Relaxed point defects in Lu2GeO5 (C2/c)

Each is one defect in a periodic cell, named by the atoms that it adds and removes. Nearby atoms may have rearranged, and its site needn't be the most stable one. Unless it was free, the lattice is the bulk crystal's, which may come from another functional.

O in place of one Ge atom (Ge11Lu24O61, charge -4), loosely relaxed in r2SCAN:
96
Lattice="-5.4057 0 8.7449 -7.343 10.1011 0.0128 -7.343 -10.1011 0.0128" pbc="T T T"
Lu -8.127 -1.666 0.345
O -10.412 0.445 0.334
Lu -8.058 4.978 0.312
O -3.258 -2.836 0.443
O -3.35 4.009 0.48
Lu -7.881 -8.303 0.561
O -8.293 -3.85 0.669
O -8.156 2.722 0.893
O -8.123 9.261 0.896
O -6.806 6.607 1.124
O -7.427 -6.31 1.232
O -6.929 0.078 1.283
O -2.676 1.374 1.35
Lu -10.271 2.507 1.336
Lu -10.265 -4.107 1.375
Lu -2.828 -0.823 1.418
O -5.489 -4.379 1.459
O -10.064 -1.95 1.505
O -12.718 -1.112 1.525
O -5.465 2.369 1.614
Ge -3.753 2.755 1.644
O -10.043 4.717 1.565
Ge -11.153 6.123 1.675
Ge -11.111 -0.387 1.788
O -11.712 1.39 2.425
O -14.87 1.309 2.661
Ge -6.318 6.083 2.731
Lu -7.189 -4.875 2.827
O -11.968 -4.461 2.841
O -7.336 -2.129 2.751
O -4.575 -1.001 2.822
Ge -6.301 -0.691 2.755
Lu -14.435 -0.7 2.899
Lu -7.228 2.394 2.944
O -7.428 4.682 2.894
O -10.524 -6.832 3.242
O -10.616 6.684 3.255
O -9.241 -4.153 3.397
O -10.292 -0.311 3.377
O -9.335 2.667 3.45
O -9.202 9.443 3.487
O -13.331 3.549 3.717
O -14.078 -2.791 3.922
Lu -9.2 -1.991 4.001
O -6.778 0.45 4.023
Lu -9.083 -8.341 4.053
Lu -9.406 4.952 4.064
Lu -10.907 1.54 4.444
O -14.703 3.554 4.389
Lu -10.778 -5.036 4.627
O -6.003 2.834 4.731
Lu -10.704 8.555 4.672
O -6.084 -4.003 4.769
O -13.182 -0.438 4.814
O -10.797 -2.793 5.243
O -10.796 -9.377 5.284
O -10.853 4.041 5.306
O -9.478 6.786 5.438
O -9.64 -6.675 5.591
O -9.675 0.137 5.679
O -12.747 -4.668 5.843
Lu -12.869 -2.453 5.771
O -5.35 -1.348 5.827
Lu -12.988 4.157 5.779
O -8.117 -2.315 5.925
Lu -5.542 0.913 5.882
O -8.144 4.373 5.932
Ge -13.779 -6.119 6.001
Ge -6.421 -2.776 5.976
O -15.417 1.049 5.963
Ge -13.724 0.647 6.096
O -12.559 1.989 6.052
Ge -16.302 -2.69 7.011
Ge -9.058 -6.043 7.12
O -14.632 -2.207 7.12
O -17.446 -1.326 7.101
Ge -8.976 0.726 7.177
O -10.12 -4.64 7.292
Lu -9.866 -2.432 7.321
Lu -17.187 0.867 7.328
O -7.265 1.076 7.253
Lu -9.904 4.258 7.327
O -14.693 4.404 7.289
O -12.998 -6.8 7.425
O -13.175 0.034 7.644
O -9.992 2.117 7.591
O -13.181 6.742 7.552
O -11.944 -2.577 7.809
O -11.892 -9.46 7.942
O -11.964 4.034 7.885
O -16.863 -3.816 8.235
O -16.927 2.869 8.325
Lu -12.163 -4.926 8.435
O -9.463 -0.512 8.351
Lu -12.009 1.765 8.479
Lu -11.981 8.442 8.47

O in place of one Ge atom (Ge11Lu24O61, charge -6), loosely relaxed in r2SCAN:
96
Lattice="-5.4057 0 8.7449 -7.343 10.1011 0.0128 -7.343 -10.1011 0.0128" pbc="T T T"
O -8.382 -3.879 0.349
Lu -8.06 -1.708 0.3
O -10.423 0.445 0.253
Lu -8.083 4.998 0.325
Lu -7.973 -8.334 0.531
O -3.363 -2.897 0.486
O -10.579 -6.106 0.579
O -8.148 2.727 0.94
O -8.105 9.396 0.885
O -6.729 0.046 1.132
O -6.829 6.641 1.138
O -7.407 -6.393 1.25
Lu -10.277 2.52 1.275
Lu -10.184 -4.115 1.39
Lu -2.833 -0.874 1.371
O -2.759 1.316 1.385
O -5.536 -4.52 1.539
O -10.016 -1.934 1.499
O -12.713 -1.126 1.518
O -10.007 4.735 1.602
Ge -11.104 -0.349 1.729
O -5.527 2.465 1.702
Ge -3.8 2.733 1.653
Ge -11.212 6.048 1.732
O -11.803 1.367 2.243
O -7.357 -2.033 2.612
Ge -6.26 -0.658 2.675
Ge -6.278 6.126 2.736
O -4.552 -1.041 2.782
O -14.969 1.418 2.764
O -11.934 -4.438 2.854
Lu -14.429 -0.605 2.91
Lu -7.298 2.477 3.004
O -7.417 4.75 2.977
Lu -7 -5.525 3.131
O -10.559 -6.858 3.257
O -9.177 -4.172 3.324
O -10.326 -0.242 3.344
O -10.72 6.607 3.325
O -9.425 2.754 3.429
O -9.189 9.331 3.431
Lu -9.22 -2.008 3.826
O -14.008 -2.706 3.898
O -6.764 0.485 3.931
O -12.724 3.457 3.874
Lu -9.269 -8.389 4.143
Lu -9.425 4.955 4.123
Lu -11.159 1.742 4.311
Lu -10.644 -5.107 4.651
Lu -10.713 8.501 4.654
O -6.102 -4.064 4.814
O -13.145 -0.344 4.807
O -6.042 2.82 4.779
O -8.142 -6.311 4.925
O -10.868 -9.562 5.196
O -10.774 -2.719 5.175
O -9.439 6.824 5.449
O -10.716 4.054 5.517
O -9.797 0.552 5.636
Lu -12.813 -2.441 5.742
O -12.68 -4.666 5.786
O -8.119 -2.206 5.779
O -5.374 -1.375 5.762
Lu -5.569 0.887 5.826
O -10.245 -7.175 5.896
Ge -6.462 -2.777 5.946
Lu -12.85 4.17 5.877
Ge -13.744 -6.077 6.02
O -15.444 1.002 5.957
O -8.104 4.426 5.969
Ge -13.748 0.644 6.143
O -12.618 2.02 6.224
Ge -8.86 -6.219 6.693
O -9.873 -4.718 6.858
Ge -16.286 -2.634 7.025
O -14.617 -2.123 7.045
O -17.472 -1.303 7.127
Lu -9.787 -2.559 7.223
Ge -9.007 0.799 7.152
O -7.276 1.119 7.222
Lu -17.257 1.022 7.287
O -14.575 4.358 7.328
Lu -9.808 4.262 7.443
O -13.083 -6.74 7.5
O -13.295 6.842 7.59
O -13.159 -0.001 7.654
O -11.845 -2.641 7.788
O -11.943 -9.428 7.905
O -9.924 2.12 7.92
O -11.879 4.106 7.998
O -9.302 -0.616 8.181
O -16.683 2.964 8.224
O -16.825 -3.783 8.251
Lu -12.145 -4.976 8.488
Lu -12.025 1.793 8.504
Lu -11.976 8.477 8.476

O in place of one Ge atom (Ge11Lu24O61, charge -1, atomic moments summing to 0.9 μB), loosely relaxed in r2SCAN:
96
Lattice="-5.4057 0 8.7449 -7.343 10.1011 0.0128 -7.343 -10.1011 0.0128" pbc="T T T"
Lu -8.184 -1.635 0.29
O -10.423 0.466 0.33
Lu -8.054 4.954 0.33
O -3.188 -2.818 0.417
Lu -7.921 -8.499 0.469
O -3.384 4.004 0.511
O -8.227 -3.918 0.837
O -8.108 9.389 0.866
O -8.128 2.694 0.953
O -6.9 -0.058 1.218
O -6.859 6.65 1.158
O -5.472 -4.225 1.43
Lu -10.314 -4.084 1.417
O -10.081 -1.944 1.444
Lu -2.844 -0.832 1.415
O -2.673 1.378 1.418
Lu -10.257 2.505 1.352
O -12.732 -1.098 1.535
O -10.051 4.708 1.496
O -7.069 -6.449 1.567
Ge -11.1 6.144 1.647
O -5.47 2.307 1.657
Ge -3.772 2.756 1.681
Ge -11.112 -0.397 1.755
O -11.744 1.431 2.479
Ge -6.282 -0.691 2.743
O -14.917 1.265 2.667
O -13.585 3.589 2.747
Ge -6.326 6.084 2.737
Lu -7.22 -4.347 2.838
O -4.568 -1.036 2.815
O -11.975 -4.432 2.881
O -7.323 -2.123 2.93
Lu -14.428 -0.803 2.935
O -7.421 4.686 2.9
Lu -7.21 2.47 3.035
O -10.579 6.675 3.239
O -10.567 -6.809 3.277
O -10.241 -0.239 3.302
O -9.268 -4.058 3.451
O -9.318 2.709 3.481
O -9.193 9.437 3.464
O -14.468 3.546 3.899
O -14.126 -2.833 3.956
O -6.775 0.475 3.972
Lu -9.225 -8.405 4.052
Lu -9.237 -1.877 4.128
Lu -9.379 4.978 4.098
Lu -10.818 1.533 4.468
Lu -10.763 -5.011 4.673
Lu -10.69 8.514 4.659
O -6.136 -4.087 4.772
O -13.236 -0.506 4.803
O -6.014 2.809 4.949
O -10.812 -9.408 5.26
O -10.831 -2.754 5.288
O -10.891 4.087 5.292
O -9.498 -6.628 5.527
O -9.496 6.778 5.468
O -9.594 0.034 5.652
Lu -12.908 -2.487 5.778
O -5.346 -1.426 5.774
Lu -5.562 0.795 5.826
O -12.627 2.007 5.773
Lu -12.939 4.133 5.841
O -15.436 1.083 5.915
O -12.71 -4.726 5.999
Ge -6.419 -2.834 5.994
O -8.102 -2.353 5.992
Ge -13.744 0.657 6.024
O -8.155 4.394 5.985
Ge -13.811 -6.136 6.208
Ge -16.331 -2.705 7.043
Ge -9.027 -6.055 7.118
O -14.649 -2.25 7.148
O -17.459 -1.33 7.127
Ge -8.97 0.702 7.162
O -10.08 -4.635 7.268
Lu -9.864 -2.409 7.342
Lu -17.171 0.855 7.317
O -7.254 1.059 7.267
Lu -9.906 4.25 7.344
O -14.655 4.36 7.276
O -10.037 2.082 7.466
O -13.103 6.674 7.529
O -13.175 0.09 7.585
O -13.218 -6.624 7.813
O -11.977 -2.607 7.834
O -11.902 -9.463 7.874
O -11.991 3.964 7.859
O -16.899 -3.823 8.272
O -16.933 2.863 8.309
Lu -12.07 -4.779 8.39
O -9.497 -0.481 8.369
Lu -11.969 8.422 8.47
Lu -11.992 1.715 8.556

O in place of one Ge atom (Ge11Lu24O61, charge -3, atomic moments summing to 0.8 μB), loosely relaxed in r2SCAN:
96
Lattice="-5.4057 0 8.7449 -7.343 10.1011 0.0128 -7.343 -10.1011 0.0128" pbc="T T T"
Lu -8.122 -1.689 0.341
O -10.41 0.452 0.306
Lu -8.055 4.969 0.308
O -3.245 -2.84 0.43
Lu -7.936 -8.418 0.496
O -3.347 4.006 0.494
O -8.24 -3.964 0.781
O -8.145 2.71 0.909
O -8.113 9.325 0.856
O -6.82 6.611 1.13
O -6.905 0.009 1.241
O -7.402 -6.348 1.347
O -2.698 1.361 1.348
Lu -10.265 2.489 1.337
Lu -10.298 -4.099 1.402
Lu -2.825 -0.838 1.416
O -5.47 -4.378 1.454
O -10.046 -1.949 1.478
O -12.699 -1.119 1.515
O -10.035 4.705 1.549
O -5.48 2.353 1.618
Ge -3.77 2.748 1.649
Ge -11.127 6.117 1.668
Ge -11.095 -0.37 1.76
O -11.72 1.379 2.416
O -14.867 1.34 2.618
Ge -6.29 -0.712 2.736
Ge -6.327 6.093 2.736
O -7.324 -2.159 2.784
O -4.567 -1.025 2.815
Lu -7.185 -4.657 2.892
O -11.976 -4.454 2.853
Lu -14.415 -0.678 2.886
O -7.422 4.688 2.921
Lu -7.232 2.421 2.975
O -10.549 -6.832 3.248
O -10.6 6.68 3.248
O -10.273 -0.298 3.347
O -9.265 -4.11 3.425
O -9.338 2.679 3.452
O -9.182 9.453 3.469
O -13.396 3.648 3.615
O -14.078 -2.774 3.923
Lu -9.094 -8.341 4.032
Lu -9.215 -1.95 4.032
O -6.777 0.441 3.988
Lu -9.4 4.955 4.08
O -14.704 3.618 4.327
Lu -10.897 1.535 4.43
Lu -10.782 -5.033 4.64
Lu -10.679 8.552 4.661
O -6.093 -3.984 4.783
O -13.192 -0.447 4.8
O -6.017 2.822 4.819
O -10.793 -9.389 5.259
O -10.811 -2.767 5.262
O -10.862 4.033 5.296
O -9.482 6.788 5.447
O -9.643 -6.685 5.586
O -9.667 0.125 5.664
Lu -12.883 -2.457 5.769
O -5.328 -1.368 5.815
Lu -5.542 0.858 5.835
Lu -12.99 4.147 5.752
O -12.733 -4.688 5.886
O -8.111 -2.287 5.945
O -15.42 1.058 5.947
Ge -6.422 -2.768 6
O -12.578 1.987 5.999
O -8.157 4.389 5.954
Ge -13.801 -6.115 6.073
Ge -13.731 0.642 6.079
Ge -16.308 -2.703 7.024
Ge -9.044 -6.056 7.108
O -17.433 -1.324 7.112
O -14.623 -2.27 7.154
Ge -8.979 0.723 7.164
O -7.26 1.066 7.233
O -10.092 -4.634 7.263
Lu -9.856 -2.42 7.316
Lu -17.184 0.871 7.31
Lu -9.915 4.25 7.33
O -14.682 4.389 7.279
O -13.115 -6.698 7.597
O -13.161 0.005 7.613
O -10.002 2.106 7.584
O -13.183 6.744 7.568
O -11.948 -2.636 7.836
O -11.904 -9.457 7.898
O -11.981 4.02 7.86
O -16.877 -3.822 8.252
O -9.46 -0.511 8.346
O -16.944 2.88 8.325
Lu -12.077 -4.862 8.404
Lu -12.02 1.747 8.484
Lu -11.962 8.43 8.467

O in place of one Ge atom (Ge11Lu24O61, charge -5, atomic moments summing to 0.8 μB), loosely relaxed in r2SCAN:
96
Lattice="-5.4057 0 8.7449 -7.343 10.1011 0.0128 -7.343 -10.1011 0.0128" pbc="T T T"
O -10.418 0.451 0.249
Lu -8.08 -1.722 0.313
Lu -8.077 5.003 0.366
O -8.372 -3.89 0.475
O -3.328 -2.892 0.471
O -3.33 4.01 0.516
Lu -7.928 -8.317 0.562
O -8.154 2.72 0.94
O -8.089 9.424 0.888
O -6.814 0.029 1.174
O -6.819 6.653 1.154
Lu -10.287 2.532 1.275
O -7.399 -6.358 1.354
Lu -10.246 -4.114 1.389
Lu -2.823 -0.858 1.368
O -2.722 1.348 1.368
O -10.03 -1.943 1.506
O -12.702 -1.13 1.526
O -5.544 -4.446 1.554
Ge -3.789 2.746 1.643
O -10.028 4.733 1.634
Ge -11.099 -0.343 1.727
O -5.51 2.413 1.679
Ge -11.206 6.079 1.727
O -11.794 1.36 2.281
O -7.338 -2.096 2.671
Ge -6.275 -0.684 2.696
O -4.555 -1.026 2.769
O -14.895 1.402 2.781
Ge -6.301 6.128 2.757
O -11.958 -4.449 2.873
Lu -14.411 -0.627 2.912
Lu -7.28 2.457 3.004
O -7.431 4.739 2.958
Lu -7.15 -5.199 3.108
O -10.515 -6.826 3.224
O -10.252 -0.221 3.312
O -10.691 6.644 3.308
O -9.176 -4.2 3.361
O -9.396 2.723 3.442
O -9.188 9.367 3.424
O -12.635 3.54 3.737
O -14.033 -2.719 3.928
Lu -9.218 -1.988 3.872
O -6.765 0.472 3.947
Lu -9.235 -8.406 4.093
Lu -9.444 4.951 4.091
Lu -11.058 1.651 4.339
Lu -10.707 8.514 4.647
Lu -10.735 -5.1 4.673
O -6.063 -4.054 4.817
O -13.103 -0.38 4.784
O -6.036 2.823 4.801
O -7.88 -6.321 4.982
O -10.858 -9.533 5.194
O -10.791 -2.737 5.175
O -10.846 4.055 5.405
O -9.459 6.805 5.454
O -9.757 0.401 5.633
O -10.153 -7.109 5.791
O -12.729 -4.674 5.808
Lu -12.828 -2.444 5.765
O -8.104 -2.236 5.804
O -5.36 -1.372 5.755
Lu -5.567 0.871 5.829
O -15.434 0.952 5.923
Lu -13.004 4.121 5.897
Ge -13.787 -6.093 6.048
Ge -6.435 -2.776 5.969
O -8.158 4.377 5.952
Ge -13.737 0.602 6.111
O -12.631 1.993 6.148
Ge -8.837 -6.185 6.684
O -9.899 -4.715 6.856
Ge -16.301 -2.647 7.025
O -14.624 -2.161 7.08
O -17.46 -1.296 7.125
Ge -8.998 0.776 7.148
Lu -9.791 -2.551 7.238
O -7.276 1.118 7.216
Lu -17.232 1.009 7.257
Lu -9.882 4.263 7.382
O -14.605 4.443 7.396
O -13.116 -6.712 7.548
O -13.111 -0.045 7.613
O -13.255 6.853 7.605
O -11.857 -2.677 7.81
O -9.975 2.118 7.794
O -11.917 -9.398 7.903
O -11.945 4.079 7.939
O -16.847 -3.799 8.244
O -9.332 -0.597 8.214
O -16.666 2.942 8.183
Lu -12.152 -4.953 8.518
Lu -12.034 1.758 8.507
Lu -11.96 8.495 8.48

O in place of one Ge atom (Ge11Lu24O61, charge +1, atomic moments summing to 0.9 μB), loosely relaxed in r2SCAN:
96
Lattice="-5.4057 0 8.7449 -7.343 10.1011 0.0128 -7.343 -10.1011 0.0128" pbc="T T T"
Lu -8.053 -1.713 0.305
Lu -8.04 4.983 0.298
Lu -7.985 -8.549 0.411
O -3.27 -2.819 0.418
O -10.685 0.546 0.478
O -3.305 3.913 0.48
O -8.149 -4.041 0.867
O -8.157 2.689 0.91
O -8.159 9.394 0.896
O -6.838 -0.042 1.148
O -6.867 6.677 1.181
O -6.513 -6.943 1.4
Lu -10.238 -4.206 1.436
Lu -2.91 -0.861 1.405
Lu -10.233 2.543 1.375
O -9.986 4.728 1.434
O -5.449 -4.341 1.471
O -2.688 1.344 1.511
O -9.979 -1.981 1.589
O -12.811 -1.099 1.573
O -5.486 2.322 1.572
Ge -11.135 -0.627 1.704
Ge -3.79 2.733 1.687
Ge -11.084 6.105 1.654
Ge -6.28 -0.646 2.704
O -14.997 1.178 2.745
O -13.458 2.8 2.721
Ge -6.298 6.048 2.725
O -7.39 -2.035 2.831
O -4.592 -1.073 2.834
O -11.937 -4.406 2.868
Lu -7.155 -4.206 2.874
O -11.903 2.79 2.907
O -7.399 4.663 2.879
Lu -14.531 -0.993 2.977
Lu -7.192 2.485 2.995
O -10.549 6.659 3.239
O -10.604 -6.778 3.269
O -10.649 0.023 3.268
O -9.225 -4.032 3.465
O -9.315 2.717 3.455
O -9.248 9.423 3.476
O -13.951 3.772 3.658
O -6.796 0.495 3.937
O -14.161 -2.937 3.995
Lu -9.407 -8.456 4.107
Lu -9.344 -1.711 4.058
Lu -9.314 5.007 4.123
Lu -10.722 -4.962 4.688
Lu -10.73 1.751 4.739
Lu -10.743 8.473 4.683
O -6.111 -4.032 4.81
O -13.379 -0.548 4.819
O -6.031 2.803 4.938
O -10.858 -2.67 5.246
O -10.884 -9.439 5.287
O -10.805 4.045 5.325
O -9.422 -6.621 5.445
O -9.492 0.068 5.526
O -9.547 6.764 5.537
Lu -12.939 -2.52 5.795
O -5.363 -1.418 5.813
Lu -5.625 0.793 5.813
Lu -12.877 4.164 5.799
O -8.149 -2.302 5.89
O -15.52 1.064 5.92
O -12.706 1.995 5.856
O -12.664 -4.742 6.017
Ge -6.478 -2.796 6.017
Ge -13.834 0.626 6.046
O -8.115 4.425 6.009
Ge -13.778 -6.141 6.211
Ge -8.949 -6.068 7.046
Ge -16.335 -2.716 7.099
Ge -8.97 0.681 7.101
O -10.038 -4.657 7.16
O -14.643 -2.301 7.227
O -17.451 -1.333 7.215
O -10.108 2.048 7.207
O -14.592 4.39 7.202
Lu -9.839 -2.439 7.302
Lu -17.233 0.865 7.343
O -7.281 1.089 7.272
Lu -9.865 4.261 7.366
O -13.281 0.063 7.617
O -13.23 6.748 7.591
O -13.168 -6.657 7.812
O -11.936 -2.662 7.841
O -11.952 4.003 7.846
O -11.956 -9.493 7.871
O -9.507 -0.478 8.309
O -16.838 2.873 8.26
Lu -11.982 -4.843 8.371
O -16.854 -3.836 8.352
Lu -12.045 1.736 8.47
Lu -12.037 8.433 8.455

Lu in place of one O atom (Ge12Lu25O59, charge +1), loosely relaxed in r2SCAN:
96
Lattice="-5.4057 0 8.7449 -7.343 10.1011 0.0128 -7.343 -10.1011 0.0128" pbc="T T T"
O -6.961 -6.861 0.022
Lu -8.09 -1.686 0.288
O -2.983 3.614 0.316
Lu -8.006 5.044 0.319
O -3.293 -2.888 0.41
O -10.775 0.591 0.441
Lu -12.948 1.82 0.761
O -8.134 -3.991 0.931
O -0.84 -0.401 0.854
O -8.046 2.759 0.903
O -6.852 0.002 1.102
O -6.808 6.895 1.151
Lu -2.872 -0.934 1.429
O -5.484 -4.5 1.526
Lu -10.166 -4.36 1.471
O -10.133 -2.099 1.469
O -12.901 -0.62 1.513
O -5.434 2.402 1.505
Lu -10.017 2.482 1.495
O -10.001 4.656 1.476
Ge -11.135 -0.655 1.645
Ge -11.127 6.026 1.625
O -2.695 1.288 1.682
Ge -3.745 2.725 1.671
Ge -6.326 -0.602 2.661
O -7.439 4.799 2.682
Ge -6.291 6.158 2.67
O -11.967 -4.448 2.819
O -7.473 -1.963 2.823
O -4.656 -1.111 2.776
O -11.993 2.331 2.761
Ge -13.948 2.9 2.911
Lu -7.15 -4.161 3.011
Lu -14.537 -0.832 3.036
Lu -7.058 2.621 2.997
O -10.414 -6.632 3.128
O -10.451 -0.008 3.124
O -10.551 6.662 3.164
O -14.639 1.295 3.442
O -9.252 -4.035 3.514
O -9.176 2.688 3.499
O -9.275 9.311 3.476
O -6.715 0.593 3.888
Lu -9.377 -8.487 4.038
O -14.123 -2.844 3.959
Lu -9.426 -1.793 4.047
Lu -9.338 5.002 4.043
O -14.248 4.03 4.245
Lu -10.831 1.756 4.583
Lu -10.865 8.356 4.605
Lu -10.841 -5.035 4.714
O -5.803 3 4.745
O -5.829 -3.725 4.791
O -13.213 -0.561 4.859
O -10.828 -9.562 5.198
O -10.839 3.999 5.222
O -10.898 -2.795 5.261
O -9.8 -0.064 5.509
O -9.684 -6.785 5.589
O -9.677 6.746 5.575
Lu -5.53 0.968 5.69
O -8.128 4.512 5.749
Lu -12.968 -2.556 5.822
O -8.165 -2.259 5.848
O -15.463 1.055 5.892
O -12.668 2.081 5.918
Lu -12.867 4.34 5.873
Ge -6.471 -2.647 6.031
O -5.358 -1.256 5.984
Ge -13.759 0.672 5.986
O -12.711 -4.775 6.122
Ge -13.861 -6.266 6.267
Ge -9.085 0.553 6.974
O -7.369 0.925 6.952
Ge -8.995 -6.136 7.081
Ge -16.366 -2.819 7.135
Lu -17.083 0.649 7.111
O -14.695 -2.289 7.208
O -10.075 2.003 7.226
Lu -9.775 4.17 7.221
O -10.038 -4.701 7.253
Lu -9.855 -2.491 7.29
O -14.639 4.336 7.267
O -17.457 -1.433 7.435
O -13.351 0.128 7.621
O -13.336 6.818 7.617
O -11.895 -9.326 7.8
O -11.941 -2.573 7.857
O -11.868 4.115 7.865
O -16.695 -4.062 8.334
O -9.422 -0.535 8.304
O -16.799 2.773 8.34
Lu -12.056 -4.812 8.356
Lu -12.042 1.77 8.401
Lu -12.173 8.598 8.415
Lu -14.003 -8.216 8.743

Lu in place of one O atom (Ge12Lu25O59, charge +3), loosely relaxed in r2SCAN:
96
Lattice="-5.4057 0 8.7449 -7.343 10.1011 0.0128 -7.343 -10.1011 0.0128" pbc="T T T"
Lu -5.591 -6.92 0.084
Lu -8.326 -1.425 0.303
Lu -8.075 4.907 0.303
Lu -8.244 -8.626 0.416
O -10.357 0.205 0.392
O -3.432 -2.979 0.476
O -3.14 3.779 0.463
O -8.16 9.441 0.817
O -8.211 -3.722 0.984
O -8.076 2.711 0.979
O -6.947 0.029 1.222
O -6.858 6.618 1.162
O -10.088 4.501 1.347
O -5.586 -4.745 1.354
Lu -2.93 -1.038 1.445
Lu -10.228 -4.278 1.501
O -12.866 -1.003 1.546
O -5.459 2.344 1.541
O -2.75 1.205 1.616
Lu -10.067 2.246 1.55
Ge -11.2 5.844 1.623
Ge -11.179 -0.65 1.728
Ge -3.763 2.681 1.691
O -10.113 -2.066 1.83
O -12.233 2.48 2.092
Ge -14.016 2.856 2.541
Ge -6.32 -0.602 2.746
Ge -6.301 6.087 2.744
O -4.665 -1.169 2.798
O -11.967 -4.486 2.86
O -7.416 4.724 2.938
Lu -7.155 -4.129 3.017
O -7.443 -1.937 3.04
Lu -14.55 -0.853 2.994
O -14.849 1.307 2.992
Lu -7.073 2.571 3.043
O -10.569 0.244 3.13
O -10.702 6.438 3.205
O -10.58 -6.827 3.263
O -9.228 -4.135 3.538
O -9.202 2.701 3.538
O -9.311 9.231 3.462
O -14.087 -2.809 3.95
O -14.029 3.967 3.929
O -6.573 0.625 3.983
Lu -9.45 -8.578 4.063
Lu -9.403 -1.754 4.074
Lu -9.304 4.972 4.147
Lu -10.889 8.316 4.649
Lu -10.817 -5.048 4.675
O -13.236 -0.434 4.746
O -5.825 -3.723 4.797
Lu -10.661 1.757 4.808
O -5.824 2.96 4.996
O -10.813 -9.637 5.336
O -10.854 -2.767 5.308
O -10.759 3.983 5.333
O -9.593 -6.741 5.495
O -9.432 0.036 5.471
O -9.575 6.731 5.519
O -12.667 2.118 5.746
Lu -12.834 4.319 5.746
Lu -12.926 -2.336 5.763
Lu -5.481 0.925 5.844
O -15.486 1.015 5.818
O -8.184 -2.414 5.9
Ge -13.765 0.756 5.934
O -12.747 -4.559 6.04
Ge -6.475 -2.703 6.086
O -5.395 -1.276 6.138
O -8.097 4.39 6.051
Ge -13.738 -6.038 6.253
Ge -8.862 -6.162 6.965
Ge -16.347 -2.807 7.095
Ge -8.906 0.613 7.052
O -14.576 4.467 7.099
O -14.679 -2.275 7.189
O -7.241 1.174 7.216
O -10.081 1.947 7.199
Lu -9.817 -2.521 7.323
O -17.517 -1.48 7.346
Lu -17.023 0.612 7.283
Lu -9.836 4.164 7.405
O -10.167 -4.977 7.462
O -13.296 0.196 7.539
O -13.295 6.69 7.626
O -11.967 -2.322 7.839
O -13.076 -6.437 7.9
O -11.936 3.989 7.86
O -11.7 -8.838 8.006
O -9.309 -0.598 8.246
O -16.414 2.605 8.174
Lu -12.289 -4.322 8.289
O -16.763 -3.954 8.359
Lu -12.038 1.771 8.475
Lu -12.064 8.277 8.505

Lu in place of one O atom (Ge12Lu25O59, charge +5), loosely relaxed in r2SCAN:
96
Lattice="-5.4057 0 8.7449 -7.343 10.1011 0.0128 -7.343 -10.1011 0.0128" pbc="T T T"
Lu -5.619 -6.91 0.181
Lu -8.334 -1.402 0.284
Lu -8.088 4.83 0.303
Lu -8.229 -8.775 0.42
O -10.341 0.207 0.362
O -3.459 -3.009 0.453
O -3.196 3.819 0.455
O -8.18 9.331 0.791
O -8.222 -3.67 0.959
O -8.044 2.691 1.038
O -6.872 6.549 1.113
O -6.945 0.003 1.223
O -5.602 -4.792 1.372
O -10.098 4.472 1.392
Lu -10.247 -4.248 1.501
Lu -2.978 -1.077 1.463
O -12.873 -0.996 1.492
O -2.738 1.199 1.614
Lu -10.019 2.22 1.567
Ge -11.209 5.828 1.624
Ge -11.186 -0.628 1.707
O -5.421 2.324 1.653
Ge -3.725 2.695 1.693
O -10.123 -2.034 1.847
O -12.296 2.508 2.134
Ge -6.311 6.054 2.709
O -4.681 -1.149 2.829
Ge -6.337 -0.589 2.77
O -14.817 1.457 2.766
O -11.976 -4.499 2.862
Lu -14.583 -0.923 2.936
O -7.436 4.716 2.949
Lu -7.179 -4.074 2.968
O -7.47 -1.912 3.059
O -10.635 0.344 3.089
Lu -7.035 2.596 3.132
O -10.514 -6.795 3.244
O -10.67 6.485 3.171
Ge -13.537 2.525 3.379
O -9.241 -4.11 3.531
O -9.309 9.288 3.464
O -9.176 2.706 3.564
O -14.12 -2.827 3.892
O -14.079 4.083 3.908
Lu -9.48 -8.58 4.032
O -6.595 0.625 4.017
Lu -9.422 -1.777 4.074
Lu -9.312 4.991 4.145
Lu -10.818 -5.056 4.68
O -5.785 -3.62 4.693
O -13.323 -0.485 4.687
Lu -10.884 8.332 4.668
Lu -10.545 1.774 4.842
O -12.84 2.102 5.044
O -5.805 2.965 5.086
O -10.827 -9.613 5.33
O -10.87 -2.788 5.308
O -10.805 3.991 5.323
O -9.653 -6.78 5.533
O -9.427 -0.011 5.499
O -9.562 6.733 5.511
Lu -12.948 -2.382 5.716
O -15.475 1.088 5.773
Lu -12.822 4.539 5.803
O -8.178 -2.463 5.919
Ge -13.781 0.73 5.862
Lu -5.493 0.922 5.862
Ge -6.46 -2.688 6.041
O -12.785 -4.573 6.09
O -8.105 4.345 6.081
O -5.412 -1.261 6.211
Ge -13.75 -6.059 6.354
Ge -8.903 -6.169 6.977
Ge -16.335 -2.766 7.073
O -14.689 -2.161 7.148
Ge -8.914 0.6 7.076
O -14.586 4.358 7.109
O -7.252 1.16 7.238
O -10.092 1.948 7.173
Lu -9.838 -2.497 7.309
O -17.527 -1.449 7.282
Lu -17.03 0.646 7.262
O -13.16 0.376 7.439
Lu -9.845 4.199 7.407
O -13.098 6.488 7.411
O -10.185 -4.967 7.467
O -12.002 -2.283 7.81
O -11.964 3.879 7.822
O -13.078 -6.42 8.037
O -11.699 -8.818 8.055
O -16.486 2.628 8.231
Lu -12.269 -4.29 8.292
O -16.774 -3.898 8.346
O -9.346 -0.583 8.285
Lu -12.027 8.183 8.458
Lu -11.938 1.752 8.609
